Relaxed structures from a DFT study of acetylacetone (enol) adsorbed on bare Rh(111)

They can include metastable forms and reference structures, such as a clean host or a free molecule. Learned potentials proposed many of the starting structures, and made any amorphous part.

A slab (C5H8O2Rh64), relaxed in r2SCAN+rVV10 with the first 32 atoms held:
79
Lattice="10.7142 0 0 -5.3571 9.2788 0 0 0 27" pbc="T T F"
Rh 0 1.546 5
Rh 2.679 1.546 5
Rh 5.357 1.546 5
Rh 8.036 1.546 5
Rh -1.339 3.866 5
Rh 1.339 3.866 5
Rh 4.018 3.866 5
Rh 6.696 3.866 5
Rh -2.679 6.186 5
Rh 0 6.186 5
Rh 2.679 6.186 5
Rh 5.357 6.186 5
Rh -4.018 8.506 5
Rh -1.339 8.506 5
Rh 1.339 8.506 5
Rh 4.018 8.506 5
Rh 1.339 0.773 7.187
Rh 4.018 0.773 7.187
Rh 6.696 0.773 7.187
Rh 9.375 0.773 7.187
Rh 0 3.093 7.187
Rh 2.679 3.093 7.187
Rh 5.357 3.093 7.187
Rh 8.036 3.093 7.187
Rh -1.339 5.413 7.187
Rh 1.339 5.413 7.187
Rh 4.018 5.413 7.187
Rh 6.696 5.413 7.187
Rh -2.679 7.732 7.187
Rh 0 7.732 7.187
Rh 2.679 7.732 7.187
Rh 5.357 7.732 7.187
Rh -0.006 0.013 9.325
Rh 2.687 0.009 9.336
Rh -1.343 2.325 9.338
Rh 4.014 2.321 9.338
Rh 6.692 2.312 9.333
Rh -2.679 4.64 9.325
Rh 5.348 4.642 9.329
Rh -4.017 6.968 9.322
Rh -1.331 6.955 9.34
Rh 4.009 6.963 9.325
Rh 0.006 9.268 9.341
Rh 2.658 9.268 9.346
Rh 1.337 2.362 9.378
Rh -0.003 4.656 9.355
Rh 2.66 4.656 9.372
Rh 1.328 6.964 9.35
Rh -0.003 1.547 11.484
Rh 5.366 1.528 11.494
Rh 8.011 1.53 11.487
Rh 2.681 1.55 11.494
Rh -1.388 3.831 11.483
Rh 4.042 3.844 11.484
Rh 6.677 3.86 11.476
Rh -2.726 6.198 11.47
Rh 2.753 6.206 11.482
Rh 5.381 6.193 11.473
Rh -4.024 8.521 11.482
Rh -1.373 8.527 11.479
Rh 4.05 8.529 11.47
Rh 1.336 3.881 11.604
Rh -0.091 6.185 11.613
Rh 1.366 8.451 11.675
O 1.148 4.586 13.612
O 2.603 6.609 13.582
C 0.228 6.835 13.64
C 1.515 7.543 13.585
C 0.081 5.401 13.66
H -1.393 3.824 13.792
H 2.195 5.681 13.751
H -0.608 7.413 14.025
H -2.017 5.446 14.209
C -1.148 4.789 14.269
H 2.718 9.132 14.383
H 6.329 0.11 14.545
C 1.765 8.642 14.587
H -0.936 4.559 15.32
H 1.802 8.214 15.597

A slab (C5H8O2Rh64), relaxed in r2SCAN+rVV10 with the first 32 atoms held:
79
Lattice="10.7142 0 0 -5.3571 9.2788 0 0 0 27" pbc="T T F"
Rh 0 1.546 5
Rh 2.679 1.546 5
Rh 5.357 1.546 5
Rh 8.036 1.546 5
Rh -1.339 3.866 5
Rh 1.339 3.866 5
Rh 4.018 3.866 5
Rh 6.696 3.866 5
Rh -2.679 6.186 5
Rh 0 6.186 5
Rh 2.679 6.186 5
Rh 5.357 6.186 5
Rh -4.018 8.506 5
Rh -1.339 8.506 5
Rh 1.339 8.506 5
Rh 4.018 8.506 5
Rh 1.339 0.773 7.187
Rh 4.018 0.773 7.187
Rh 6.696 0.773 7.187
Rh 9.375 0.773 7.187
Rh 0 3.093 7.187
Rh 2.679 3.093 7.187
Rh 5.357 3.093 7.187
Rh 8.036 3.093 7.187
Rh -1.339 5.413 7.187
Rh 1.339 5.413 7.187
Rh 4.018 5.413 7.187
Rh 6.696 5.413 7.187
Rh -2.679 7.732 7.187
Rh 0 7.732 7.187
Rh 2.679 7.732 7.187
Rh 5.357 7.732 7.187
Rh 2.672 0.007 9.33
Rh 5.359 0.011 9.327
Rh 1.335 2.323 9.331
Rh 4.015 2.345 9.347
Rh 6.691 2.329 9.336
Rh 9.369 2.318 9.331
Rh -0.002 4.642 9.329
Rh 2.68 4.638 9.334
Rh 8.024 4.646 9.33
Rh -1.345 6.968 9.324
Rh 1.346 6.957 9.345
Rh 6.674 6.953 9.349
Rh 5.341 4.643 9.351
Rh 4.012 6.942 9.367
Rh 2.691 9.267 9.364
Rh 5.342 9.267 9.351
Rh -0.012 1.554 11.482
Rh 2.677 1.569 11.481
Rh 5.348 1.567 11.489
Rh 8.026 1.559 11.49
Rh 1.303 3.847 11.479
Rh -1.347 3.868 11.482
Rh 6.717 3.856 11.486
Rh -2.651 6.191 11.475
Rh -0.035 6.201 11.476
Rh 2.609 6.173 11.496
Rh -3.984 8.542 11.476
Rh -1.338 8.526 11.477
Rh 1.303 8.535 11.481
Rh 4.008 3.904 11.63
Rh 4.002 8.509 11.563
Rh 5.427 6.216 11.653
O 2.693 5.708 13.498
C 3.73 4.831 13.592
C 5.05 5.473 13.652
C 5.255 6.892 13.671
H 3.363 7.147 13.749
O 4.162 7.762 13.747
H -4.026 8.485 13.889
H 5.87 4.863 14.02
H 2.544 3.161 14.246
H -3.379 6.859 14.214
C -4.255 7.499 14.321
H 4.291 2.947 14.497
C 3.472 3.667 14.52
H 6.247 7.66 15.384
H 3.364 4.051 15.543

A slab (C5H8O2Rh64), relaxed in rev-vdW-DF2 with the first 32 atoms held:
79
Lattice="10.7806 0 0 -5.3903 9.3363 0 0 0 27.1674" pbc="T T F"
Rh 0 1.556 5.031
Rh 2.696 1.556 5.031
Rh 5.39 1.556 5.031
Rh 8.086 1.556 5.031
Rh -1.347 3.89 5.031
Rh 1.347 3.89 5.031
Rh 4.043 3.89 5.031
Rh 6.737 3.89 5.031
Rh -2.696 6.224 5.031
Rh 0 6.224 5.031
Rh 2.696 6.224 5.031
Rh 5.39 6.224 5.031
Rh -4.043 8.559 5.031
Rh -1.347 8.559 5.031
Rh 1.347 8.559 5.031
Rh 4.043 8.559 5.031
Rh 1.347 0.778 7.232
Rh 4.043 0.778 7.232
Rh 6.737 0.778 7.232
Rh 9.433 0.778 7.232
Rh 0 3.112 7.232
Rh 2.696 3.112 7.232
Rh 5.39 3.112 7.232
Rh 8.086 3.112 7.232
Rh -1.347 5.447 7.232
Rh 1.347 5.447 7.232
Rh 4.043 5.447 7.232
Rh 6.738 5.447 7.232
Rh -2.696 7.78 7.232
Rh 0 7.78 7.232
Rh 2.696 7.78 7.232
Rh 5.39 7.78 7.232
Rh 2.684 0.003 9.386
Rh 5.387 0 9.389
Rh 8.079 0.005 9.394
Rh 10.766 0.012 9.392
Rh -1.346 2.35 9.399
Rh 1.342 2.348 9.402
Rh 4.037 2.339 9.385
Rh 6.74 2.341 9.392
Rh -2.679 4.665 9.406
Rh -0.003 4.66 9.411
Rh 2.674 4.661 9.415
Rh 5.383 4.672 9.399
Rh -1.344 6.995 9.393
Rh 1.327 6.985 9.434
Rh 4.003 6.99 9.432
Rh 6.731 7.001 9.388
Rh -0.008 1.542 11.549
Rh 2.699 1.539 11.545
Rh 5.396 1.558 11.55
Rh 4.087 3.881 11.546
Rh -2.746 6.258 11.546
Rh -1.373 8.596 11.547
Rh 8.084 1.583 11.561
Rh 6.745 3.895 11.558
Rh 2.695 6.232 11.63
Rh 5.385 6.236 11.561
Rh -0.071 6.288 11.57
Rh -4.066 8.568 11.553
Rh 1.349 8.599 11.556
Rh 4.034 8.574 11.561
Rh 1.395 3.848 11.719
Rh -1.341 3.937 11.707
O -0.439 5.967 13.574
C 0.514 3.784 13.714
C -0.699 4.622 13.675
C 1.859 4.301 13.762
O 2.081 5.685 13.839
H 1.141 6.086 13.831
H 3.95 3.825 14.034
H 0.382 2.763 14.085
H 2.831 2.456 14.321
C 2.96 3.54 14.441
H -2.721 4.859 14.39
H 8.731 3.219 14.638
C -1.814 4.292 14.644
H 2.965 3.794 15.517
H -1.499 4.582 15.664

A slab (C5H8O2Rh64), relaxed in vdW-DF2 with the first 32 atoms held:
79
Lattice="11.1738 0 0 -5.5869 9.6768 0 0 0 28.1583" pbc="T T F"
Rh 0 1.612 5.215
Rh 2.794 1.612 5.215
Rh 5.587 1.612 5.215
Rh 8.381 1.612 5.215
Rh -1.396 4.032 5.215
Rh 1.396 4.032 5.215
Rh 4.19 4.032 5.215
Rh 6.983 4.032 5.215
Rh -2.794 6.451 5.215
Rh 0 6.451 5.215
Rh 2.794 6.451 5.215
Rh 5.587 6.451 5.215
Rh -4.19 8.871 5.215
Rh -1.396 8.871 5.215
Rh 1.396 8.871 5.215
Rh 4.19 8.871 5.215
Rh 1.396 0.806 7.495
Rh 4.19 0.806 7.495
Rh 6.983 0.806 7.495
Rh 9.777 0.806 7.495
Rh 0 3.226 7.495
Rh 2.794 3.226 7.495
Rh 5.587 3.226 7.495
Rh 8.381 3.226 7.495
Rh -1.396 5.645 7.495
Rh 1.396 5.645 7.495
Rh 4.19 5.645 7.495
Rh 6.983 5.645 7.495
Rh -2.794 8.064 7.495
Rh 0 8.064 7.495
Rh 2.794 8.064 7.495
Rh 5.587 8.064 7.495
Rh 2.785 0.004 9.728
Rh 8.374 0.004 9.73
Rh 11.163 0.014 9.727
Rh -1.394 2.436 9.735
Rh 1.39 2.437 9.747
Rh 4.183 2.425 9.722
Rh 6.985 2.425 9.729
Rh -2.773 4.833 9.743
Rh 5.58 4.843 9.733
Rh -1.388 7.246 9.742
Rh 4.162 7.252 9.737
Rh 6.984 7.254 9.726
Rh -0.005 9.676 9.728
Rh -0.005 4.829 9.756
Rh 2.758 4.826 9.773
Rh 1.366 7.235 9.778
Rh -0.01 1.589 11.955
Rh 2.798 1.602 11.966
Rh 5.591 1.617 11.973
Rh 8.373 1.636 11.979
Rh 4.226 4.03 11.965
Rh 6.981 4.035 11.974
Rh -2.85 6.488 11.962
Rh -0.049 6.509 12.036
Rh 2.807 6.468 11.985
Rh 5.574 6.462 11.975
Rh -4.215 8.878 11.973
Rh -1.42 8.912 11.972
Rh 1.404 8.905 11.978
Rh 4.183 8.882 11.98
Rh -1.402 4.065 12.123
Rh 1.443 3.993 12.207
O -0.523 6.066 14.082
C -0.753 4.73 14.215
C 0.454 3.873 14.294
H 0.28 2.827 14.521
C 1.757 4.354 14.59
H 1.174 6.181 14.619
H 3.822 3.795 14.844
O 2.012 5.682 14.811
H 2.688 2.428 14.906
H -2.809 4.935 14.875
H 9.041 3.31 15.135
C -1.912 4.378 15.149
C 2.833 3.474 15.177
H -1.632 4.664 16.171
H 2.801 3.57 16.268
